Relaxed structures: R3m BaTiO3(11-20) on P3121 BaZnO2(01-12)

3 cells of BaTiO3(11-20) on 1 of BaZnO2(01-12), with [1-102] along [2-1-10]; the film is strained by +3.5% and +1.3% in the plane and −0.3% along its normal. The learned potential PET-MAD placed the film on the substrate, for up to three pairs of terminations. DFT then relaxed up to 6 Å on each side of the interface, with the rest of the substrate held and the rest of the film rigid, and the same atoms of each slab alone.

The interface (42 Ba, 105 O, 21 Ti and 21 Zn atoms), relaxed in r2SCAN+rVV10:
189
Lattice="5.8628 0 0 0 12.1664 0 0 0 51.84" pbc="T T F"
O 5.494 4.646 6.596
O 2.184 8.601 6.917
Ba 0.951 2.705 7.383
Ba 0.938 6.504 7.494
O 4.271 2.102 7.684
Zn 3.776 8.876 7.676
Ba 0.9 10.531 7.725
Zn 4.161 4.153 7.761
Zn 3.622 0.426 7.909
O 4.136 10.837 7.879
O 2.493 4.559 8.582
O 5.131 8.227 8.763
O 1.939 0.644 8.966
O 5.36 4.191 9.602
Zn 1.229 4.691 10.158
O 1.283 10.137 10.296
Ba 3.809 2.365 10.402
Ba 3.975 6.27 10.39
Zn 0.51 8.388 10.365
O 1.332 6.688 10.502
Ba 3.903 10.457 10.522
Zn 1.193 12.135 10.596
O 5.353 0.359 11.364
O 2.119 3.97 11.7
O 5.044 8.648 11.898
O 2.423 0.03 12.233
Zn 4.147 0.458 12.955
O 4.259 5.894 13.049
Ba 1.014 6.25 13.147
Ba 1.014 2.089 13.217
Zn 3.432 4.169 13.182
Ba 0.904 10.252 13.182
O 4.259 2.444 13.316
Zn 4.147 7.881 13.409
O 2.423 8.308 14.132
O 5.044 11.857 14.466
O 2.112 4.41 14.695
O 5.354 7.959 15.029
O 1.328 1.656 15.845
Zn 1.215 8.387 15.752
Ba 3.945 2.012 15.944
Ba 3.836 6.015 15.979
Ba 3.945 10.017 16.014
Zn 0.501 12.098 15.979
O 1.328 10.373 16.112
Zn 1.215 3.643 16.206
O 5.354 4.071 16.928
O 2.112 7.619 17.262
O 5.044 0.172 17.491
O 2.423 3.721 17.826
Zn 4.147 4.149 18.548
O 4.259 9.585 18.642
Ba 1.014 9.941 18.74
Ba 0.904 1.777 18.775
Ba 1.014 5.78 18.81
Zn 3.432 7.86 18.775
O 4.259 6.135 18.909
Zn 4.147 11.572 19.002
O 2.423 11.999 19.725
O 5.044 3.382 20.059
O 2.09 8.093 20.251
O 5.355 11.648 20.638
Zn 1.221 12.067 21.345
O 1.311 5.326 21.474
Ba 3.975 5.756 21.539
Ba 3.922 1.542 21.606
Zn 0.459 3.623 21.581
Ba 3.885 9.626 21.621
O 1.285 1.9 21.749
Zn 1.248 7.329 21.782
O 5.484 7.71 22.698
O 2.19 11.344 22.831
O 4.909 3.868 23.057
O 2.65 7.419 23.207
Zn 4.17 7.851 24.322
Zn 3.481 11.558 24.34
O 4.181 1.175 24.36
Ba 0.982 1.437 24.35
Ba 0.988 5.526 24.358
Ba 1.111 9.376 24.42
O 4.316 9.866 24.516
Zn 4.065 3.162 24.601
O 2.406 3.449 25.679
O 5.469 7.368 25.807
O 2.046 11.615 25.805
O 5.497 3.502 25.935
O 2.397 7.487 25.979
Ti 1.089 3.353 27.137
O 0.936 1.442 27.217
Ba 3.95 1.435 27.233
Ba 3.968 5.438 27.213
Ti 1.073 7.338 27.183
Ba 3.968 9.371 27.204
O 0.897 9.62 27.241
O 1.042 5.466 27.272
Ti 1.162 11.465 27.407
O 5.321 11.598 28.526
O 2.466 3.401 28.552
O 2.474 11.551 28.622
O 5.359 3.433 28.68
O 2.417 7.514 28.688
O 5.302 7.47 28.659
Ba 1.071 1.423 30.046
O 3.913 1.446 30.022
Ti 4.077 3.333 30.008
Ba 1.062 5.403 30.025
O 3.896 5.484 30.021
Ti 4.027 7.349 30.006
O 3.942 9.616 30.021
Ti 4.093 11.45 30.038
Ba 1.047 9.4 30.054
O 5.322 3.43 31.417
O 5.317 7.492 31.406
O 5.37 11.564 31.369
O 2.392 3.432 31.459
O 2.411 7.499 31.481
O 2.425 11.547 31.458
Ba 3.996 1.356 32.838
O 0.989 1.454 32.84
Ti 1.155 3.331 32.838
Ba 3.996 5.411 32.838
O 0.989 5.51 32.84
Ti 1.155 7.386 32.838
Ba 3.996 9.467 32.838
O 0.989 9.565 32.84
Ti 1.155 11.442 32.838
O 2.393 3.425 34.226
O 2.393 7.48 34.226
O 2.393 11.536 34.226
O 5.325 3.427 34.275
O 5.325 7.482 34.275
O 5.325 11.538 34.275
Ba 1.064 1.356 35.655
O 3.92 1.454 35.658
Ti 4.086 3.331 35.656
Ba 1.064 5.411 35.655
O 3.92 5.51 35.658
Ti 4.086 7.386 35.656
Ba 1.064 9.467 35.655
O 3.92 9.565 35.658
Ti 4.086 11.442 35.656
O 5.324 3.425 37.044
O 5.324 7.48 37.044
O 5.324 11.536 37.044
O 2.394 3.427 37.093
O 2.394 7.482 37.093
O 2.394 11.538 37.093
Ba 3.996 1.356 38.473
O 0.989 1.454 38.476
Ti 1.155 3.331 38.474
Ba 3.996 5.411 38.473
O 0.989 5.51 38.476
Ti 1.155 7.386 38.474
Ba 3.996 9.467 38.473
O 0.989 9.565 38.476
Ti 1.155 11.442 38.474
O 2.393 3.425 39.862
O 5.325 3.427 39.91
O 2.393 7.48 39.862
O 5.325 7.482 39.91
O 2.393 11.536 39.862
O 5.325 11.538 39.91
Ba 1.043 1.352 41.26
O 3.915 1.45 41.314
Ti 4.085 3.31 41.316
Ba 1.043 5.408 41.26
O 3.915 5.505 41.314
Ti 4.085 7.365 41.316
Ba 1.043 9.463 41.26
O 3.915 9.561 41.314
Ti 4.085 11.421 41.316
O 2.406 3.424 42.597
O 2.406 7.48 42.597
O 2.406 11.535 42.597
O 5.248 3.433 42.759
O 5.248 7.489 42.759
O 5.248 11.544 42.759
Ti 1.315 3.355 44.035
Ti 1.315 7.41 44.035
Ti 1.315 11.466 44.035
O 0.905 1.435 44.099
O 0.905 5.49 44.099
O 0.905 9.546 44.099
Ba 3.981 1.36 44.176
Ba 3.981 5.416 44.176
Ba 3.981 9.471 44.176
O 2.561 3.421 45.234
O 2.561 7.476 45.234
O 2.561 11.532 45.234

The strained slab of R3m BaTiO3(11-20) alone (21 Ba, 63 O and 21 Ti atoms), relaxed in r2SCAN+rVV10:
105
Lattice="5.8628 0 0 0 12.1664 0 0 0 33.6" pbc="T T F"
O 2.547 3.422 7.231
O 2.546 7.479 7.23
O 2.546 11.535 7.23
Ba 3.979 1.37 8.271
Ba 3.977 5.427 8.272
Ba 3.978 9.482 8.272
O 0.921 1.428 8.389
Ti 1.311 3.377 8.439
O 0.922 5.483 8.389
Ti 1.31 7.433 8.439
O 0.921 9.539 8.39
Ti 1.31 11.488 8.439
O 5.246 3.437 9.673
O 5.247 7.492 9.672
O 5.247 11.547 9.673
O 2.412 3.431 9.872
O 2.412 7.486 9.872
O 2.412 11.542 9.872
O 3.924 1.454 11.132
Ti 4.098 3.318 11.131
O 3.924 5.51 11.131
Ti 4.098 7.373 11.131
O 3.924 9.565 11.131
Ti 4.098 11.429 11.131
Ba 1.053 1.362 11.197
Ba 1.053 5.417 11.197
Ba 1.053 9.473 11.197
O 5.361 3.436 12.504
O 5.361 7.492 12.504
O 5.361 11.547 12.504
O 2.417 3.435 12.625
O 2.417 7.49 12.625
O 2.417 11.546 12.625
Ba 4.001 1.354 13.979
O 0.994 1.453 13.982
Ti 1.16 3.329 13.98
Ba 4.001 5.41 13.979
O 0.994 5.508 13.982
Ti 1.16 7.385 13.98
Ba 4.001 9.465 13.979
O 0.994 9.563 13.982
Ti 1.16 11.44 13.98
O 2.398 3.424 15.367
O 5.33 3.425 15.416
O 2.398 7.479 15.367
O 5.33 7.481 15.416
O 2.398 11.534 15.367
O 5.33 11.536 15.416
Ba 1.07 1.354 16.797
O 3.925 1.453 16.799
Ti 4.092 3.329 16.797
Ba 1.07 5.41 16.797
O 3.925 5.508 16.799
Ti 4.092 7.385 16.797
Ba 1.07 9.465 16.797
O 3.925 9.563 16.799
Ti 4.092 11.44 16.797
O 2.399 3.425 18.234
O 5.33 3.424 18.185
O 2.399 7.481 18.234
O 5.33 7.479 18.185
O 2.399 11.536 18.234
O 5.33 11.534 18.185
Ba 4.001 1.354 19.615
O 0.994 1.453 19.617
Ti 1.16 3.329 19.615
Ba 4.001 5.41 19.615
O 0.994 5.508 19.617
Ti 1.16 7.385 19.615
Ba 4.001 9.465 19.615
O 0.994 9.563 19.617
Ti 1.16 11.44 19.615
O 2.398 3.424 21.003
O 2.398 7.479 21.003
O 2.398 11.534 21.003
O 5.33 3.425 21.052
O 5.33 7.481 21.052
O 5.33 11.536 21.052
Ba 1.048 1.351 22.401
Ba 1.048 5.406 22.401
Ba 1.048 9.462 22.401
O 3.92 1.448 22.455
Ti 4.091 3.308 22.458
O 3.92 5.504 22.455
Ti 4.091 7.364 22.458
O 3.92 9.559 22.455
Ti 4.091 11.419 22.458
O 2.411 3.423 23.739
O 2.411 7.478 23.739
O 2.411 11.534 23.739
O 5.254 3.432 23.9
O 5.254 7.487 23.9
O 5.254 11.543 23.9
O 0.911 1.433 25.24
Ti 1.32 3.353 25.177
O 0.911 5.489 25.24
Ti 1.32 7.409 25.177
O 0.911 9.544 25.24
Ti 1.32 11.464 25.177
Ba 3.987 1.359 25.318
Ba 3.987 5.414 25.318
Ba 3.987 9.47 25.318
O 2.566 3.419 26.375
O 2.566 7.475 26.375
O 2.566 11.53 26.375
